Relaxed point defects in TaHf2N3O2 (Cmcm)

Each is one defect in a periodic cell, named by the atoms that it adds and removes. Nearby atoms may have rearranged, and its site needn't be the most stable one. Unless it was free, the lattice is the bulk crystal's, which may come from another functional.

Ta in place of one N atom (Hf20N29O20Ta11, charge +3, atomic moments summing to 0.8 μB), loosely relaxed in r2SCAN:
80
Lattice="0 0 -10.2725 0 10.3469 0 10.1368 5.1735 0" pbc="T T T"
Hf 2.015 3.615 -9.606
Hf 6.044 3.665 -9.634
Hf 4.096 8.838 -9.633
Hf 8.128 8.781 -9.605
Hf 10.133 14 -9.621
N 4.015 3.131 -9.467
N 2.037 8.28 -9.466
N 6.126 8.307 -9.467
N 8.098 13.444 -9.462
O 0.004 0.421 -9.057
O 6.077 5.632 -9.075
O 4.068 10.805 -9.075
O 1.652 5.584 -8.96
O 8.51 10.753 -8.962
Ta 0.009 2.076 -7.797
N 2.025 2.478 -7.748
Ta 6.129 7.163 -7.728
Ta 2.11 7.302 -7.734
N 0.003 7.548 -7.69
N 8.121 7.65 -7.748
N 4.086 7.68 -7.737
Ta 4.017 12.335 -7.728
Ta 8.028 12.464 -7.725
N 6.056 12.86 -7.734
Ta 10.135 10.35 -7.514
O 1.767 5.617 -6.413
O 6.07 5.624 -6.37
O 4.071 10.799 -6.371
O 8.344 10.78 -6.417
O 10.133 5.72 -6.334
N 0 3.483 -6.159
N 4.056 3.085 -5.987
N 2.038 8.304 -5.997
N 6.082 8.257 -5.988
N 8.101 13.472 -5.994
Hf 2.081 3.63 -5.766
Hf 6.056 3.666 -5.81
Hf 4.081 8.837 -5.813
Hf 8.057 8.796 -5.766
Hf 0 8.867 -5.831
Hf 6.084 6.636 -4.474
Hf 4.056 11.811 -4.473
Hf 0.002 1.437 -4.449
Hf 2.032 6.686 -4.437
N 0 7.259 -4.353
Hf 8.108 11.856 -4.433
N 1.999 2.067 -4.344
N 4.061 7.212 -4.33
N 8.137 7.236 -4.34
N 6.076 12.383 -4.327
O 2.077 4.71 -3.926
O 6.08 4.674 -3.92
O 4.054 9.848 -3.921
O 0.003 9.875 -3.903
O 8.064 9.88 -3.924
N 0 2.619 -2.571
N 4.032 2.604 -2.581
Ta 6.024 3.121 -2.575
Ta 1.989 3.15 -2.562
N 2.026 7.744 -2.574
N 6.104 7.777 -2.579
Ta 4.093 8.296 -2.576
Ta 8.124 8.321 -2.562
N 8.111 12.915 -2.574
Ta 10.128 13.458 -2.576
O 4.047 9.853 -1.251
O 2.008 4.69 -1.201
O 6.086 4.679 -1.25
O -0.001 9.815 -1.233
O 8.12 9.86 -1.198
N 1.987 2.059 -0.816
N 0 7.21 -0.844
N 4.068 7.207 -0.828
N 8.152 7.228 -0.815
N 6.07 12.38 -0.83
Hf 0.004 1.408 -0.69
Hf 6.102 6.648 -0.692
Hf 2.02 6.666 -0.721
Hf 4.038 11.822 -0.694
Hf 8.121 11.836 -0.722

Ta in place of one N atom (Hf20N29O20Ta11, charge +5, atomic moments summing to 0.7 μB), loosely relaxed in r2SCAN:
80
Lattice="0 0 -10.2725 0 10.3469 0 10.1368 5.1735 0" pbc="T T T"
Hf 2.13 3.663 -9.68
Hf 8.016 8.837 -9.672
Hf 0 8.964 -9.672
Hf 6.105 3.698 -9.625
Hf 4.039 8.871 -9.623
N 4.106 3.136 -9.44
N 0.001 3.383 -9.353
N 1.964 8.295 -9.385
N 6.036 8.307 -9.439
N 8.175 13.464 -9.384
O 0.006 0.589 -9.087
O 6.11 5.66 -9.056
O 4.031 10.837 -9.056
O 1.613 5.604 -8.941
O 8.523 10.774 -8.944
Ta 0.007 2.065 -7.707
N 2.038 2.621 -7.706
Ta 0.015 4.983 -7.706
Ta 6.122 7.19 -7.706
Ta 2.152 7.261 -7.707
N 4.049 7.64 -7.707
N 8.104 7.778 -7.706
Ta 4.03 12.366 -7.706
Ta 7.998 12.42 -7.707
N 6.094 12.809 -7.706
O 1.613 5.606 -6.471
O 8.521 10.774 -6.467
O 6.107 5.66 -6.359
O 4.028 10.836 -6.358
O 0.003 0.589 -6.326
N 0.001 3.385 -6.06
N 4.106 3.137 -5.973
N 1.964 8.296 -6.03
N 6.035 8.308 -5.975
N 8.176 13.464 -6.03
Hf 6.105 3.698 -5.788
Hf 4.038 8.87 -5.789
Hf 2.13 3.663 -5.734
Hf 8.015 8.837 -5.74
Hf 0 8.965 -5.741
Hf 6.05 6.675 -4.462
Hf 4.094 11.849 -4.459
Hf 0.002 1.585 -4.441
Hf 1.993 6.725 -4.407
Hf 8.15 11.895 -4.411
N 2.033 2.119 -4.324
N 0.002 7.347 -4.306
N 4.023 7.252 -4.329
N 8.106 7.289 -4.321
N 6.117 12.424 -4.327
O 6.102 4.711 -3.915
O 2.107 4.763 -3.927
O 4.038 9.885 -3.914
O 8.026 9.933 -3.927
O 10.136 15.146 -3.908
N 4.069 2.635 -2.571
N 0.003 2.725 -2.571
Ta 2.046 3.203 -2.57
Ta 6.055 3.17 -2.571
N 2.012 7.807 -2.57
N 6.068 7.812 -2.57
Ta 4.071 8.346 -2.571
Ta 8.068 8.376 -2.571
N 8.126 12.98 -2.571
Ta 10.126 13.573 -2.571
O 6.101 4.711 -1.227
O 2.109 4.763 -1.214
O 4.038 9.885 -1.227
O 8.029 9.934 -1.213
O 10.134 15.146 -1.232
N 2.033 2.119 -0.818
N 0.001 7.348 -0.835
N 4.023 7.253 -0.812
N 8.106 7.29 -0.82
N 6.117 12.424 -0.814
Hf 0.001 1.584 -0.701
Hf 1.994 6.726 -0.735
Hf 6.05 6.675 -0.679
Hf 4.094 11.849 -0.683
Hf 8.15 11.895 -0.733

Ta in place of one N atom (Hf20N29O20Ta11, charge +7, atomic moments summing to 0.5 μB), loosely relaxed in r2SCAN:
80
Lattice="0 0 -10.2725 0 10.3469 0 10.1368 5.1735 0" pbc="T T T"
Hf 2.134 3.663 -9.659
Hf 8.008 8.836 -9.654
Hf 0.001 8.971 -9.748
Hf 6.088 3.706 -9.631
Hf 4.055 8.879 -9.629
N 4.097 3.146 -9.425
N 6.044 8.314 -9.429
N 1.94 8.31 -9.329
N 8.2 13.484 -9.33
N 0.003 3.494 -9.155
O 6.103 5.658 -9.064
O 10.134 5.777 -9.133
O 4.039 10.834 -9.065
O 1.609 5.624 -8.938
O 8.524 10.793 -8.944
Ta 0.009 1.945 -7.706
N 2.03 2.519 -7.706
Ta 0.007 5.004 -7.706
Ta 2.251 7.24 -7.707
Ta 6.158 7.157 -7.706
N 4.088 7.624 -7.707
N 8.111 7.699 -7.707
Ta 3.991 12.331 -7.706
Ta 7.905 12.408 -7.707
N 6.062 12.785 -7.707
O 1.609 5.622 -6.48
O 8.522 10.791 -6.475
O 6.102 5.658 -6.35
N 0.003 3.495 -6.258
O 10.132 5.776 -6.279
O 4.037 10.833 -6.349
N 1.94 8.308 -6.084
N 8.201 13.483 -6.084
N 4.098 3.145 -5.989
N 6.044 8.315 -5.985
Hf 2.135 3.662 -5.755
Hf 6.088 3.705 -5.782
Hf 8.008 8.836 -5.76
Hf 4.055 8.878 -5.784
Hf 0.001 8.97 -5.666
Hf 6.056 6.677 -4.462
Hf 4.087 11.85 -4.46
Hf 0.002 1.558 -4.361
Hf 2.006 6.715 -4.413
Hf 8.136 11.886 -4.416
N 2.016 2.136 -4.342
N 0.002 7.341 -4.313
N 4.025 7.26 -4.337
N 8.125 7.31 -4.338
N 6.116 12.433 -4.336
O 6.114 4.713 -3.912
O 2.105 4.762 -3.939
O 4.024 9.887 -3.912
O 8.033 9.935 -3.939
O 0.004 9.962 -3.873
N 4.06 2.638 -2.571
N 0.004 2.714 -2.57
Ta 2.073 3.223 -2.57
Ta 6.066 3.177 -2.57
N 2.013 7.786 -2.57
N 6.076 7.816 -2.57
Ta 4.059 8.352 -2.571
Ta 8.043 8.396 -2.571
N 8.124 12.962 -2.571
Ta 10.128 13.532 -2.571
O 0.004 9.963 -1.267
O 6.113 4.713 -1.229
O 2.106 4.762 -1.203
O 4.022 9.887 -1.229
O 8.033 9.934 -1.203
Hf 0.002 1.559 -0.779
N 2.016 2.137 -0.799
N 0.001 7.342 -0.827
N 4.024 7.261 -0.803
N 8.125 7.31 -0.803
N 6.116 12.433 -0.805
Hf 2.006 6.715 -0.726
Hf 6.056 6.678 -0.679
Hf 4.087 11.851 -0.681
Hf 8.136 11.885 -0.723

Ta in place of one N atom (Hf20N29O20Ta11, charge -1, atomic moments summing to 0.7 μB), loosely relaxed in r2SCAN:
80
Lattice="0 0 -10.2725 0 10.3469 0 10.1368 5.1735 0" pbc="T T T"
Hf 1.935 3.586 -9.589
Hf 6.072 3.723 -9.551
Hf 8.044 8.877 -9.557
Hf 10.119 14.016 -9.573
Hf 4.023 8.88 -9.538
N 4.035 3.184 -9.422
N 2.007 8.302 -9.424
N 6.051 8.362 -9.425
N 8.098 13.486 -9.438
O 10.032 5.599 -8.984
O 1.962 5.65 -8.985
O 6.082 5.694 -9.007
O 4.037 10.857 -8.991
O 8.08 10.86 -9.009
Ta 10.099 7.271 -7.866
Ta 3.958 2.109 -7.676
Ta 2.016 7.202 -7.681
Ta 6.108 7.266 -7.663
N 4.012 7.793 -7.657
N 8.048 7.787 -7.676
Ta 8.064 12.423 -7.672
N 10.117 12.934 -7.678
N 6.094 12.984 -7.665
N 2.021 2.525 -7.648
O 10.078 5.634 -6.369
O 2.051 5.669 -6.327
O 6.069 5.7 -6.318
O 4.091 10.858 -6.299
O 8.038 10.875 -6.329
N 4.043 3.169 -5.904
N 1.997 8.297 -5.915
N 6.035 8.351 -5.906
N 10.096 8.402 -5.933
N 8.101 13.493 -5.9
Hf 1.956 3.69 -5.763
Hf 6.076 3.729 -5.783
Hf 4.006 8.886 -5.791
Hf 8.088 8.908 -5.789
Hf 10.122 14.049 -5.82
Hf 10.033 6.74 -4.646
Hf 4.058 11.915 -4.485
Hf 2.028 6.71 -4.439
Hf 6.069 6.739 -4.425
Hf 8.094 11.862 -4.425
N 1.981 1.982 -4.279
N 4.045 7.305 -4.261
N 8.068 7.283 -4.303
N 6.072 12.435 -4.265
N 10.127 12.399 -4.264
O 1.98 4.743 -3.912
O 6.08 4.749 -3.873
O 0.082 9.894 -3.864
O 8.157 9.895 -3.862
O 3.723 9.977 -3.777
N 0.025 2.302 -2.54
N 4.043 2.711 -2.524
Ta 2.113 3.239 -2.515
Ta 6.096 3.184 -2.533
N 2.028 7.858 -2.51
N 6.101 7.857 -2.509
Ta 0.001 8.264 -2.546
Ta 4.089 8.334 -2.494
Ta 8.241 8.279 -2.507
Hf 1.526 10.94 -2.511
N 8.09 13.016 -2.534
O 6.098 4.744 -1.189
O 0.135 9.92 -1.2
O 3.999 9.908 -1.186
O 8.126 9.889 -1.196
O 1.98 4.738 -1.142
N 2.01 1.904 -0.779
N 4.046 7.246 -0.776
N 6.077 12.438 -0.797
N 10.117 12.401 -0.798
N 8.117 7.249 -0.73
Hf 2.016 6.67 -0.602
Hf 6.086 6.714 -0.634
Hf 4.065 11.913 -0.562
Hf 8.088 11.854 -0.636
Ta 10.087 6.818 -0.341

Ta in place of one N atom (Hf20N29O20Ta11, charge -3, atomic moments summing to 0.7 μB), loosely relaxed in r2SCAN:
80
Lattice="0 0 -10.2725 0 10.3469 0 10.1368 5.1735 0" pbc="T T T"
Hf 2.075 3.619 -9.713
Hf 6.074 3.661 -9.618
Hf 4.035 8.842 -9.56
Hf 10.127 14.013 -9.644
N 4.072 3.105 -9.53
N 1.995 8.262 -9.501
N 6.066 8.313 -9.464
Hf 8.175 8.734 -9.492
N 8.098 13.464 -9.497
O 0.155 0.421 -9.134
O 6.001 5.625 -9.078
O 3.978 10.833 -9.058
O 1.997 5.62 -9.041
O 8.045 10.835 -9.039
Ta 10.061 7.242 -7.947
Ta 3.956 2.102 -7.722
N 2.062 2.902 -7.697
Ta 1.939 7.22 -7.703
Ta 6.111 7.19 -7.736
N 3.974 7.794 -7.709
Ta 8.066 12.394 -7.743
N 6.058 12.92 -7.72
N 10.084 12.974 -7.721
Ta 0.538 4.606 -7.597
N 8.023 7.401 -7.646
O 10.125 5.633 -6.358
O 3.985 10.835 -6.375
O 8.288 10.817 -6.422
O 2.16 5.649 -6.319
O 5.969 5.621 -6.338
N 0.028 3.219 -5.954
N 6.049 8.319 -5.974
N 4.113 3.074 -5.892
N 1.979 8.29 -5.929
Hf 4.025 8.849 -5.865
Hf 8.125 8.792 -5.889
N 8.094 13.441 -5.943
Hf 6.087 3.666 -5.81
Hf 10.107 14.055 -5.811
Hf 2.15 3.64 -5.661
Hf 10.132 6.711 -4.618
Hf 6.075 6.689 -4.5
Hf 8.118 11.821 -4.479
Hf 2.032 6.694 -4.446
Hf 4.087 11.819 -4.448
N 2.038 1.983 -4.258
N 4.048 7.234 -4.321
N 8.1 7.221 -4.331
N 6.102 12.368 -4.305
N 10.132 12.369 -4.313
O 8.039 9.852 -3.957
O 2.058 4.715 -3.86
O 6.105 4.698 -3.907
O 4.072 9.858 -3.908
O 10.109 15.048 -3.909
N 4.086 2.635 -2.574
Ta 1.964 3.091 -2.566
Ta 6.065 3.134 -2.577
N 2.023 7.796 -2.565
N 6.067 7.786 -2.571
N 10.119 7.847 -2.582
Ta 4.065 8.302 -2.572
Ta 8.128 8.308 -2.569
N 8.11 12.931 -2.586
Ta 10.093 13.466 -2.599
O 2.002 4.695 -1.254
O 10.05 14.998 -1.259
O 6.111 4.7 -1.243
O 8.174 9.844 -1.231
O 4.056 9.862 -1.241
N 2.011 1.996 -0.876
N 10.123 12.357 -0.852
N 4.046 7.212 -0.825
N 8.114 7.225 -0.82
N 6.089 12.373 -0.841
Hf 10.114 6.617 -0.696
Hf 2.016 6.676 -0.694
Hf 6.078 6.694 -0.677
Hf 4.07 11.829 -0.702
Hf 8.108 11.797 -0.679

O in place of one N atom (Hf40N59O41Ta20, charge +1), loosely relaxed in r2SCAN:
160
Lattice="8.1095 0 10.2725 -8.1095 -10.3469 0 4.0547 -10.3469 -10.2725" pbc="T T T"
N 2.029 -12.399 -9.449
O 4.053 -9.836 -9.066
N -2.067 -18.132 -7.732
Ta 2.027 -13.486 -7.705
N -0.002 -12.972 -7.705
Ta -4.051 -18.707 -7.623
O -2.033 -15.049 -6.362
O 2.027 -15.047 -6.362
O 0.013 -9.868 -6.365
O 4.061 -9.873 -6.369
N -0.01 -17.578 -5.969
N -2.026 -12.402 -5.96
N 2.028 -12.407 -5.955
N -4.054 -17.592 -5.942
Hf -2.024 -17.013 -5.802
Hf 2.027 -17.017 -5.814
Hf 4.055 -11.872 -5.801
Hf 0.001 -11.846 -5.809
Hf 2.023 -6.669 -5.802
Hf -0.003 -19.197 -4.463
Hf -2.029 -14.015 -4.461
Hf 2.022 -14.021 -4.46
Hf 0.002 -8.849 -4.457
Hf 4.055 -8.845 -4.421
N 2.024 -18.633 -4.318
N -4.055 -13.459 -4.313
N -0.002 -13.459 -4.314
N 4.054 -13.463 -4.314
N 2.029 -8.287 -4.307
N 6.082 -8.286 -4.307
O -2.028 -15.993 -3.912
O 2.024 -15.997 -3.907
O -0.003 -10.817 -3.911
O 4.053 -10.82 -3.918
O 8.11 -10.817 -3.911
O 2.028 -5.647 -3.913
N 0.011 -18.069 -2.563
N 4.055 -18.086 -2.568
Ta 2.022 -17.551 -2.576
N -6.083 -12.894 -2.571
N -2.028 -12.89 -2.569
N 2.029 -12.892 -2.568
N 6.083 -12.891 -2.568
Ta -4.059 -12.375 -2.569
Ta -0.005 -12.376 -2.567
Ta 4.052 -12.378 -2.564
Ta 8.109 -12.377 -2.569
N -0.003 -7.718 -2.566
N 4.058 -7.717 -2.561
Ta -2.032 -7.201 -2.569
Ta 2.016 -7.2 -2.56
Ta 6.084 -7.2 -2.561
O -2.028 -15.991 -1.227
O 2.04 -15.994 -1.224
O 6.065 -15.993 -1.224
O -4.062 -10.813 -1.226
O -0.002 -10.818 -1.226
O 4.055 -10.815 -1.227
O 8.114 -10.814 -1.226
O -2.027 -5.641 -1.228
O 2.024 -5.643 -1.226
N 2.043 -18.625 -0.805
N -4.056 -13.455 -0.821
N 0.001 -13.461 -0.823
N 4.055 -13.458 -0.823
N 8.109 -13.457 -0.822
N -2.034 -8.285 -0.82
N 2.027 -8.287 -0.82
N 6.088 -8.287 -0.817
N 0 -3.099 -0.819
Hf 4.055 -19.229 -0.715
Hf -2.028 -14.015 -0.675
Hf 2.028 -14.013 -0.676
Hf 6.081 -14.011 -0.676
Hf -4.057 -8.848 -0.679
Hf -0.002 -8.848 -0.673
Hf 4.054 -8.846 -0.666
Hf 8.112 -8.85 -0.674
Hf -2.027 -3.667 -0.675
Hf 2.027 -3.668 -0.674
Hf 1.986 -17.015 0.665
Hf 6.123 -17.014 0.662
Hf -4.056 -11.843 0.675
Hf -0.001 -11.846 0.674
Hf 4.055 -11.845 0.676
Hf 8.111 -11.845 0.675
Hf -2.021 -6.665 0.669
Hf 2.026 -6.669 0.675
Hf 6.075 -6.665 0.673
Hf 0 -1.494 0.68
O 4.055 -17.568 0.802
N -2.029 -12.402 0.822
N 2.028 -12.407 0.823
N 6.083 -12.404 0.823
N -4.063 -7.208 0.823
N -0.002 -7.228 0.823
N 4.056 -7.227 0.826
N 8.117 -7.21 0.825
N 2.025 -2.052 0.823
O 2.048 -15.055 1.223
O 6.066 -15.054 1.224
O -4.058 -9.862 1.224
O -0.001 -9.872 1.225
O 4.056 -9.872 1.227
O 8.112 -9.864 1.225
O -2.023 -4.696 1.225
O 2.027 -4.696 1.226
O 6.079 -4.697 1.224
N 10.174 -7.786 2.542
Ta -2.024 -13.486 2.566
Ta 2.032 -13.487 2.569
Ta 6.082 -13.485 2.57
N 0.001 -12.976 2.566
N 4.055 -12.97 2.569
Ta -4.044 -8.314 2.569
Ta 0.006 -8.316 2.565
Ta 4.055 -8.314 2.569
Ta 8.105 -8.315 2.573
N -2.038 -7.803 2.562
N 2.026 -7.801 2.568
N 6.091 -7.804 2.564
Ta 2.033 -3.139 2.567
N -0.002 -2.62 2.569
N 4.053 -2.623 2.567
O 2.036 -15.051 3.909
O -4.066 -9.868 3.906
O -0.001 -9.874 3.906
O 4.056 -9.871 3.91
O 2.028 -4.699 3.911
O 6.083 -4.701 3.908
N -2.029 -12.404 4.312
N 2.028 -12.405 4.311
N -0.004 -7.23 4.308
N 4.057 -7.228 4.31
N 8.119 -7.232 4.305
N 2.027 -2.06 4.317
Hf -0.002 -11.849 4.458
Hf 4.054 -11.844 4.463
Hf 2.026 -6.671 4.458
Hf 6.081 -6.67 4.463
Hf 4.054 -1.499 4.461
Hf 2.031 -14.018 5.808
Hf -0.001 -8.851 5.799
Hf 4.055 -8.847 5.806
Hf 2.031 -3.675 5.812
Hf 6.081 -3.674 5.806
N 2.024 -8.287 5.955
N 6.083 -8.286 5.959
N 4.055 -3.112 5.958
N 8.11 -3.12 5.954
O -0.002 -10.821 6.359
O 4.052 -10.816 6.362
O 2.024 -5.65 6.366
O 6.08 -5.647 6.361
N 4.046 -7.721 7.707
Ta 2.025 -7.204 7.695
N 6.083 -2.547 7.701
Ta 8.107 -2.04 7.691
O 0 -10.813 9.036
N 2.011 -8.278 9.468

Hf in place of one Ta atom (Hf41N60O40Ta19, charge -1), relaxed in r2SCAN:
160
Lattice="8.1095 0 10.2725 -8.1095 -10.3469 0 4.0547 -10.3469 -10.2725" pbc="T T T"
N 2.026 -12.411 -9.454
O 4.058 -9.911 -9.104
Hf -4.053 -18.712 -7.704
N -1.98 -18.094 -7.704
Ta 2.035 -13.489 -7.705
N 0.003 -12.969 -7.704
O -2.021 -15.038 -6.36
O 2.028 -15.048 -6.364
O 0.011 -9.874 -6.36
O 4.056 -9.911 -6.304
N -2.026 -12.399 -5.957
N 2.026 -12.41 -5.956
N -4.054 -17.559 -5.891
N 0.009 -17.581 -5.942
Hf -2.042 -17.019 -5.809
Hf 2.025 -17.024 -5.809
Hf 4.055 -11.856 -5.792
Hf 0.001 -11.844 -5.809
Hf 2.043 -6.672 -5.809
Hf 0.001 -19.189 -4.461
Hf -2.025 -14.021 -4.463
Hf 2.027 -14.026 -4.462
Hf 0 -8.843 -4.464
Hf 4.056 -8.84 -4.463
N 2.032 -18.64 -4.312
N -4.054 -13.463 -4.315
N 0 -13.463 -4.312
N 4.055 -13.482 -4.303
N 2.021 -8.294 -4.299
N 6.088 -8.293 -4.298
O -2.018 -15.985 -3.897
O 2.025 -15.993 -3.914
O -0.003 -10.822 -3.908
O 4.053 -10.834 -3.882
O 8.111 -10.822 -3.909
O 2.015 -5.64 -3.897
N 0.001 -18.061 -2.568
N 4.059 -18.056 -2.58
Ta 2.025 -17.554 -2.568
N -6.079 -12.897 -2.569
N -2.026 -12.894 -2.566
N 2.026 -12.897 -2.567
N 6.085 -12.898 -2.568
Ta -4.057 -12.382 -2.568
Ta -0.002 -12.381 -2.568
Ta 4.052 -12.385 -2.566
Ta 8.106 -12.382 -2.568
N -0.002 -7.719 -2.565
N 4.054 -7.71 -2.556
Ta -2.03 -7.209 -2.569
Ta 2.026 -7.207 -2.568
Ta 6.079 -7.205 -2.567
O -2.028 -15.988 -1.22
O 2.016 -15.986 -1.237
O 6.095 -15.987 -1.239
O -4.052 -10.823 -1.227
O 0.001 -10.821 -1.226
O 4.055 -10.823 -1.218
O 8.106 -10.822 -1.228
O -2.029 -5.648 -1.228
O 2.028 -5.647 -1.219
N 2.023 -18.641 -0.836
N -4.054 -13.465 -0.823
N 0 -13.461 -0.819
N 4.056 -13.465 -0.814
N 8.111 -13.463 -0.822
N -2.023 -8.292 -0.826
N 2.027 -8.293 -0.82
N 6.079 -8.291 -0.823
N 0.001 -3.135 -0.834
Hf 4.056 -19.187 -0.672
Hf -2.027 -14.02 -0.671
Hf 2.027 -14.022 -0.672
Hf 6.084 -14.022 -0.672
Hf -4.053 -8.844 -0.673
Hf 0.001 -8.845 -0.675
Hf 4.055 -8.846 -0.674
Hf 8.109 -8.842 -0.674
Hf -2.029 -3.678 -0.676
Hf 2.029 -3.679 -0.674
Hf 2.043 -17.019 0.673
Hf 6.069 -17.019 0.674
Hf -4.056 -11.845 0.673
Hf 0.001 -11.845 0.674
Hf 4.056 -11.845 0.676
Hf 8.111 -11.843 0.673
Hf -2.03 -6.677 0.674
Hf 2.028 -6.678 0.674
Hf 6.084 -6.675 0.674
Hf 0 -1.509 0.657
N 4.056 -17.559 0.755
N -2.028 -12.4 0.823
N 2.028 -12.399 0.823
N 6.084 -12.4 0.823
N -4.045 -7.235 0.805
N 0.002 -7.233 0.819
N 4.053 -7.232 0.82
N 8.102 -7.233 0.807
N 2.029 -2.064 0.819
O 2.026 -15.039 1.226
O 6.089 -15.039 1.226
O -4.063 -9.875 1.224
O -0.002 -9.874 1.226
O 4.059 -9.873 1.23
O 8.12 -9.874 1.224
O -2.027 -4.701 1.225
O 2.03 -4.703 1.228
O 6.081 -4.697 1.229
Ta -2.028 -13.484 2.568
Ta 2.031 -13.484 2.568
Ta 6.09 -13.484 2.569
N -0.002 -12.972 2.567
N 4.056 -12.972 2.57
Ta -4.072 -8.304 2.569
Ta -0.003 -8.309 2.568
Ta 4.064 -8.309 2.568
Ta 8.131 -8.303 2.568
N -2.02 -7.782 2.568
N 2.027 -7.798 2.568
N 6.074 -7.781 2.569
N 10.092 -7.75 2.568
Ta 2.026 -3.142 2.568
N 0 -2.63 2.568
N 4.053 -2.622 2.568
O 2.027 -15.039 3.911
O -4.064 -9.875 3.912
O -0.001 -9.874 3.906
O 4.06 -9.874 3.911
O 2.03 -4.703 3.908
O 6.081 -4.698 3.909
N -2.028 -12.401 4.313
N 2.029 -12.4 4.314
N 0.004 -7.232 4.317
N 4.054 -7.233 4.318
N 8.102 -7.233 4.33
N 2.03 -2.064 4.316
Hf 0.001 -11.845 4.461
Hf 4.056 -11.845 4.463
Hf 2.028 -6.678 4.463
Hf 6.085 -6.675 4.462
Hf 4.053 -1.497 4.464
Hf 2.026 -14.022 5.808
Hf 0.002 -8.846 5.811
Hf 4.055 -8.846 5.811
Hf 2.03 -3.679 5.81
Hf 6.082 -3.674 5.807
N 2.03 -8.293 5.957
N 6.079 -8.291 5.96
N 4.056 -3.118 5.958
N 8.109 -3.117 5.951
O 0 -10.823 6.354
O 4.054 -10.821 6.364
O 2.032 -5.647 6.356
O 6.08 -5.644 6.363
N 4.059 -7.72 7.701
Ta 2.025 -7.207 7.705
N 6.082 -2.551 7.702
Ta 8.107 -2.038 7.703
O 0 -10.834 9.019
N 2.035 -8.294 9.435
